Relaxed crystal structures

MnCoAl2 (P4/mmm), relaxed in r2SCAN:
{"group": "P4/mmm", "cell": {"a": 4.021, "c": 3.092}, "sites": [["Mn", "1a", 0, 0, 0], ["Co", "1c", 0.5, 0.5, 0], ["Al", "2e", 0, 0.5, 0.5]]}

MnCoNiAl (Pmmm), relaxed in r2SCAN:
{"group": "Pmmm", "cell": {"a": 4.002, "b": 4.002, "c": 2.942}, "sites": [["Mn", "1a", 0, 0, 0], ["Al", "1f", 0.5, 0.5, 0], ["Co", "1d", 0.5, 0, 0.5], ["Ni", "1g", 0, 0.5, 0.5]]}

MnCo2AlGe2 (P-3m1), relaxed in r2SCAN:
{"group": "P-3m1", "cell": {"a": 3.975, "c": 5.72}, "sites": [["Mn", "1b", 0, 0, 0.5], ["Al", "1a", 0, 0, 0], ["Co", "2d", "1/3", "2/3", 0.151], ["Ge", "2d", "1/3", "2/3", 0.7241]]}

Y4Mn3Co3Al2 (C2/m), relaxed in r2SCAN:
{"group": "C2/m", "cell": {"a": 9.164, "b": 5.403, "c": 9.252, "beta": 106.79}, "sites": [["Y", "4i", 0.0728, 0, 0.6752], ["Y", "4i", 0.4436, 0, 0.8091], ["Mn", "2a", 0, 0, 0], ["Mn", "4e", 0.25, 0.25, 0], ["Co", "2d", 0, 0.5, 0.5], ["Co", "4f", 0.25, 0.25, 0.5], ["Al", "4i", 0.2412, 0, 0.2582]]}

Co4ZnAl3 (Im-3m), relaxed in r2SCAN:
{"group": "Im-3m", "cell": {"a": 5.651}, "sites": [["Zn", "2a", 0, 0, 0], ["Al", "6b", 0, 0.5, 0.5], ["Co", "8c", 0.25, 0.25, 0.25]]}

GdCoAl2 (Cmcm), relaxed in r2SCAN:
{"group": "Cmcm", "cell": {"a": 4.057, "b": 10.068, "c": 6.986}, "sites": [["Gd", "4c", 0, 0.4432, 0.25], ["Co", "4c", 0, 0.7136, 0.25], ["Al", "8f", 0, 0.1654, 0.0568]]}
